Relaxed crystal structures

KWSbO6 (Imma), relaxed in r2SCAN:
{"group": "Imma", "cell": {"a": 7.28, "b": 7.182, "c": 10.318}, "sites": [["K", "4e", 0, 0.25, 0.6484], ["Sb", "4a", 0, 0, 0], ["W", "4c", 0.25, 0.25, 0.25], ["O", "4e", 0, 0.25, 0.9251], ["O", "4e", 0, 0.25, 0.3071], ["O", "16j", 0.1934, 0.0616, 0.1273]]}

KMoSbO6 (Ima2), relaxed in r2SCAN:
{"group": "Ima2", "cell": {"a": 7.158, "b": 9.72, "c": 8.028}, "sites": [["K", "4b", 0.25, 0.6536, 0.115], ["Sb", "4a", 0, 0, -0.0164], ["Mo", "4b", 0.25, 0.2275, 0.2784], ["O", "4b", 0.25, 0.9175, -0.0226], ["O", "4b", 0.25, 0.3514, 0.9692], ["O", "8c", 0.0649, 0.133, 0.1591], ["O", "8c", 0.0669, 0.1333, 0.8074]]}

Hg3Sb2OF6 (C2), relaxed in r2SCAN:
{"group": "C2", "cell": {"a": 16.686, "b": 4.589, "c": 8.025, "beta": 122.13}, "sites": [["Hg", "2b", 0, 0.563, 0.5], ["Hg", "4c", 0.3385, 0.0494, 0.4709], ["Sb", "4c", 0.1091, 0.1237, 0.0217], ["O", "2a", 0, -0.0742, 0], ["F", "4c", 0.1852, 0.7772, 0.0798], ["F", "4c", 0.1834, 0.0781, 0.3617], ["F", "4c", 0.0596, 0.0306, 0.7412]]}

Hg7Sb2OF14 (P1), relaxed in r2SCAN:
{"group": "P1", "cell": {"a": 6.084, "b": 6.966, "c": 11.75, "alpha": 72.19, "beta": 93.71, "gamma": 88.3}, "sites": [["Hg", "1a", 0, 0, 0], ["Hg", "1a", 0.0554, 1.0822, 0.1992], ["Hg", "1a", 0.992, -0.1447, 0.8211], ["Hg", "1a", 0.4606, 0.0817, 0.4753], ["Hg", "1a", 0.6445, 0.6316, 0.6038], ["Hg", "1a", 0.8632, 0.1433, 0.5194], ["Hg", "1a", 0.2489, 0.5517, 0.5628], ["Sb", "1a", 0.5706, 0.5271, 0.1954], ["Sb", "1a", 0.4678, 0.4226, 0.9246], ["O", "1a", 0.6372, 0.512, 0.0408], ["F", "1a", 0.1423, 1.0188, 0.3998], ["F", "1a", 0.9563, -0.2666, 0.6656], ["F", "1a", 0.9237, 0.5076, 0.5073], ["F", "1a", 0.1886, 0.1647, 0.5932], ["F", "1a", 0.7398, 0.7561, 0.1785], ["F", "1a", 0.4094, 0.284, 0.2319], ["F", "1a", 0.3081, 0.691, 0.1374], ["F", "1a", 0.8297, 0.3579, 0.2695], ["F", "1a", 0.5085, 0.53, 0.3523], ["F", "1a", 0.4236, 0.6943, 0.818], ["F", "1a", 0.5072, 0.1458, 1.0163], ["F", "1a", 0.191, 0.4532, 0.9856], ["F", "1a", 0.729, 0.4011, 0.8453], ["F", "1a", 0.3069, 0.3364, 0.8053]]}

Hg6Sb2OF12 (P1), relaxed in r2SCAN:
{"group": "P1", "cell": {"a": 6.082, "b": 6.171, "c": 10.829, "alpha": 99.67, "beta": 96.22, "gamma": 86.86}, "sites": [["Hg", "1a", 0.106, 0.1415, 0.239], ["Hg", "1a", -0.0058, 0.2573, 1.0262], ["Hg", "1a", 0.5563, 0.2546, 0.5197], ["Hg", "1a", 0.7032, 0.956, 0.7411], ["Hg", "1a", 0.9475, 0.372, 0.6001], ["Hg", "1a", 0.3036, 0.8668, 0.6706], ["Sb", "1a", 0.6074, 0.6546, 0.2796], ["Sb", "1a", 0.4752, 0.5573, 0.939], ["O", "1a", 0.6493, 0.5744, 0.1054], ["F", "1a", 0.2269, 0.1563, 0.4426], ["F", "1a", 1.0263, 0.0083, 0.8302], ["F", "1a", 0.9856, 0.7717, 0.5948], ["F", "1a", 0.2756, 0.4335, 0.6831], ["F", "1a", 0.7268, 0.9394, 0.295], ["F", "1a", 0.486, 0.3757, 0.2873], ["F", "1a", 0.3162, 0.7778, 0.2473], ["F", "1a", 0.8905, 0.5359, 0.3327], ["F", "1a", 0.5578, 0.7281, 0.4535], ["F", "1a", 0.42, 0.2495, -0.0663], ["F", "1a", 0.1786, 0.5927, 0.0067], ["F", "1a", 0.7784, 0.3946, 0.872]]}

Hg7Sb2OF14 (P1), no spin, relaxed in r2SCAN:
{"group": "P1", "cell": {"a": 6.666, "b": 7.622, "c": 11.941, "alpha": 59.81, "beta": 84.34, "gamma": 71.29}, "sites": [["Hg", "1a", 0, 0, 0], ["Hg", "1a", 0.9529, 0.0224, 0.2097], ["Hg", "1a", 0.0301, 0.9176, 0.8117], ["Hg", "1a", -0.0092, 0.2036, 0.4602], ["Hg", "1a", 0.8877, 0.655, 0.607], ["Hg", "1a", 0.3229, 0.286, 0.4866], ["Hg", "1a", 0.5664, 0.5437, 0.603], ["Sb", "1a", 0.5548, 0.7161, 0.181], ["Sb", "1a", 0.3834, 0.3052, 0.9653], ["O", "1a", 0.4089, 0.0176, 0.1014], ["F", "1a", 0.9151, -0.0122, 0.4022], ["F", "1a", 0.0145, 0.8451, 0.6541], ["F", "1a", 0.2631, 0.5155, 0.5856], ["F", "1a", 0.641, 0.2583, 0.5364], ["F", "1a", 0.3609, 0.6652, 0.316], ["F", "1a", 0.7378, 0.7187, 0.2935], ["F", "1a", 0.3738, 0.6781, 1.0881], ["F", "1a", 0.7584, 0.7396, 1.0565], ["F", "1a", 0.6921, 0.4129, 0.2684], ["F", "1a", 0.1642, 0.4176, 1.0466], ["F", "1a", 0.5942, 0.3225, 1.0508], ["F", "1a", 0.1679, 0.3187, 0.8636], ["F", "1a", 0.5878, 0.2137, 0.865], ["F", "1a", 0.3676, 0.5886, 0.8296]]}

Hg8Sb3O4F15 (P-1), relaxed in r2SCAN:
{"group": "P-1", "cell": {"a": 5.97, "b": 7.685, "c": 12.2, "alpha": 95.68, "beta": 99.41, "gamma": 94.37}, "sites": [["Hg", "2i", 0.0545, 0.208, 0.4876], ["Hg", "2i", 0.3124, 0.6799, 0.4673], ["Hg", "2i", 0.3941, 0.9329, 0.274], ["Hg", "2i", 0.4686, 0.6938, 0.1287], ["Sb", "1a", 0, 0, 0], ["Sb", "2i", 0.0521, 0.7146, 0.822], ["O", "2i", 0.1718, 0.1188, 0.1456], ["O", "2i", 0.2225, 0.8324, 0.9647], ["F", "1e", 0.5, 0.5, 0], ["F", "2i", 0.0897, 0.4742, 0.117], ["F", "2i", 0.1386, 0.3788, 0.3188], ["F", "2i", 0.1396, 0.1719, 0.9199], ["F", "2i", 0.1852, 0.877, 0.7323], ["F", "2i", 0.2792, 0.5679, 0.7891], ["F", "2i", 0.3402, 0.0951, 0.425], ["F", "2i", 0.3817, 0.4112, 0.5702]]}

LiMoSbO6 (Pbcn), relaxed in r2SCAN:
{"group": "Pbcn", "cell": {"a": 4.614, "b": 17.45, "c": 5.028}, "sites": [["Li", "4c", 0, 0.3983, 0.25], ["Sb", "4c", 0, 0.0468, 0.25], ["Mo", "4c", 0, 0.7024, 0.25], ["O", "8d", 0.2654, 0.1271, 0.4008], ["O", "8d", 0.2727, 0.4631, 0.4279], ["O", "8d", 0.2716, 0.7799, 0.4595]]}

MgTi5Sb2O16 (Cmmm), relaxed in r2SCAN:
{"group": "Cmmm", "cell": {"a": 6.595, "b": 6.496, "c": 12.038}, "sites": [["Mg", "2a", 0, 0, 0], ["Sb", "4l", 0, 0.5, 0.128], ["Ti", "4k", 0, 0, 0.2506], ["Ti", "4l", 0, 0.5, 0.3805], ["Ti", "2d", 0, 0, 0.5], ["O", "4g", 0.3082, 0, 0], ["O", "8o", 0.3041, 0, 0.2549], ["O", "4h", 0.3062, 0, 0.5], ["O", "8n", 0, 0.1982, 0.1348], ["O", "8n", 0, 0.1953, 0.3782]]}

Hg8Sb3O4F15 (P-1), relaxed in r2SCAN:
{"group": "P-1", "cell": {"a": 6.464, "b": 7.559, "c": 11.927, "alpha": 104.38, "beta": 90.17, "gamma": 102.2}, "sites": [["Hg", "2i", 0.1226, 0.4174, 0.8208], ["Hg", "2i", 0.1505, 0.7516, 0.4871], ["Hg", "2i", 0.247, 0.5476, 0.1165], ["Hg", "2i", 0.4848, 0.2977, 0.5642], ["Sb", "1a", 0, 0, 0], ["Sb", "2i", 0.1509, 0.1147, 0.2492], ["O", "2i", 0.0743, 0.0696, 0.8521], ["O", "2i", 0.2231, 0.1912, 0.1069], ["F", "1e", 0.5, 0.5, 0], ["F", "2i", 0.026, 0.7086, 0.6941], ["F", "2i", 0.0516, 0.0292, 0.387], ["F", "2i", 0.1826, 0.3698, 0.5714], ["F", "2i", 0.1826, 0.8235, 0.9723], ["F", "2i", 0.339, 0.9505, 0.2442], ["F", "2i", 0.3715, 0.3066, 0.3421], ["F", "2i", 0.427, 0.3819, 0.7649]]}

Hg8Sb3O4F15 (P-1), relaxed in r2SCAN:
{"group": "P-1", "cell": {"a": 6.66, "b": 8.912, "c": 9.863, "alpha": 88.11, "beta": 79.29, "gamma": 85.36}, "sites": [["Hg", "2i", 0.1664, 0.4037, 0.1154], ["Hg", "2i", 0.2948, 0.0206, 0.6265], ["Hg", "2i", 0.3944, 0.2826, 0.5468], ["Hg", "2i", 0.4675, 0.6684, 0.8502], ["Sb", "1a", 0, 0, 0], ["Sb", "2i", 0.2322, 0.85, 0.2075], ["O", "2i", 0.0048, 0.0059, 0.2005], ["O", "2i", 0.2369, 0.8507, 0.0077], ["F", "1h", 0.5, 0.5, 0.5], ["F", "2i", 0.055, 0.6886, 0.2422], ["F", "2i", 0.1525, 0.5584, 0.8943], ["F", "2i", 0.184, 0.1582, 0.9643], ["F", "2i", 0.1949, 0.8647, 0.4043], ["F", "2i", 0.325, 0.7826, 0.6736], ["F", "2i", 0.4252, 0.9996, 0.2002], ["F", "2i", 0.4539, 0.7004, 0.2032]]}

Hg8Sb3O4F15 (P1), relaxed in r2SCAN:
{"group": "P1", "cell": {"a": 10.978, "b": 6.394, "c": 10.021, "alpha": 99.5, "beta": 92.14, "gamma": 57.83}, "sites": [["Hg", "1a", 0.245, 0.183, 0.1425], ["Hg", "1a", 0.2437, 0.5801, 0.1475], ["Hg", "1a", 0.385, 0.2428, 0.7819], ["Hg", "1a", 0.4542, 0.554, 0.7529], ["Hg", "1a", 0.7963, 0.6635, 0.6566], ["Hg", "1a", 0.8734, 0.9732, 0.636], ["Hg", "1a", 0.7979, 0.7408, 0.3068], ["Hg", "1a", 0.7832, 0.1517, 0.3173], ["Sb", "1a", 1.0044, 0.0637, 0.983], ["Sb", "1a", 0.1214, 1.0792, 0.4968], ["Sb", "1a", 0.4936, 0.738, 0.3754], ["O", "1a", 0.1822, 0.9211, 0.076], ["O", "1a", 0.2874, 0.9423, 0.3701], ["O", "1a", 0.9413, 0.2135, 0.5953], ["O", "1a", 0.7035, 0.5408, 0.3667], ["F", "1a", 0.3697, -0.0401, 0.8463], ["F", "1a", 0.6559, 0.5399, 0.7052], ["F", "1a", 0.8272, 0.2014, 0.8962], ["F", "1a", 0.9008, 0.3297, 0.1359], ["F", "1a", 0.9494, 0.8721, 0.0637], ["F", "1a", 0.0451, 0.2757, 0.9096], ["F", "1a", 0.0884, 0.8019, 0.8298], ["F", "1a", 0.1749, 0.2805, 0.6158], ["F", "1a", 0.225, 0.8106, 0.5964], ["F", "1a", 0.0267, 0.3453, 0.3894], ["F", "1a", 0.0716, 0.8756, 0.3673], ["F", "1a", 0.4942, 0.9385, 0.5406], ["F", "1a", 0.4939, 0.5018, 0.4709], ["F", "1a", 0.5027, 0.9557, 0.2692], ["F", "1a", 0.4937, 0.5387, 0.2073]]}

Hg8Sb3O4F15 (P1), relaxed in r2SCAN:
{"group": "P1", "cell": {"a": 9.996, "b": 6.447, "c": 9.809, "alpha": 94.32, "beta": 85.09, "gamma": 74.31}, "sites": [["Hg", "1a", 0.245, 0.29, 0.1425], ["Hg", "1a", 0.2318, 0.6707, 0.0781], ["Hg", "1a", 0.4134, 0.8844, 0.7815], ["Hg", "1a", 0.4958, 0.2135, 0.728], ["Hg", "1a", 0.8574, 0.4383, 0.6515], ["Hg", "1a", 0.909, 0.8011, 0.6265], ["Hg", "1a", 0.7661, 0.0908, 0.3101], ["Hg", "1a", 0.7603, 0.4811, 0.3138], ["Sb", "1a", 0.0228, 0.103, 0.9417], ["Sb", "1a", 0.1206, 0.0375, 0.4407], ["Sb", "1a", 0.4826, 0.9098, 0.323], ["O", "1a", 0.1961, -0.005, 0.0191], ["O", "1a", 0.2833, 0.0055, 0.3048], ["O", "1a", 0.9443, 0.0903, 0.555], ["O", "1a", 0.6862, 0.8205, 0.3241], ["F", "1a", 0.3807, 0.5906, 0.831], ["F", "1a", 0.6373, 0.3826, 0.655], ["F", "1a", 0.8543, 0.2027, 0.8546], ["F", "1a", 0.9488, 0.3345, 0.0856], ["F", "1a", 0.9283, 0.9258, 0.0362], ["F", "1a", 0.0934, 0.2999, 0.8429], ["F", "1a", 0.0844, 0.879, 0.7912], ["F", "1a", 0.2133, 0.1409, 0.5801], ["F", "1a", 0.1798, 0.7477, 0.4871], ["F", "1a", 0.0536, 0.3235, 0.3812], ["F", "1a", 0.0381, 0.923, 0.2905], ["F", "1a", 0.4768, 0.1693, 0.4348], ["F", "1a", 0.462, 0.7647, 0.482], ["F", "1a", 0.5059, 0.0547, 0.1614], ["F", "1a", 0.4958, 0.6508, 0.2067]]}
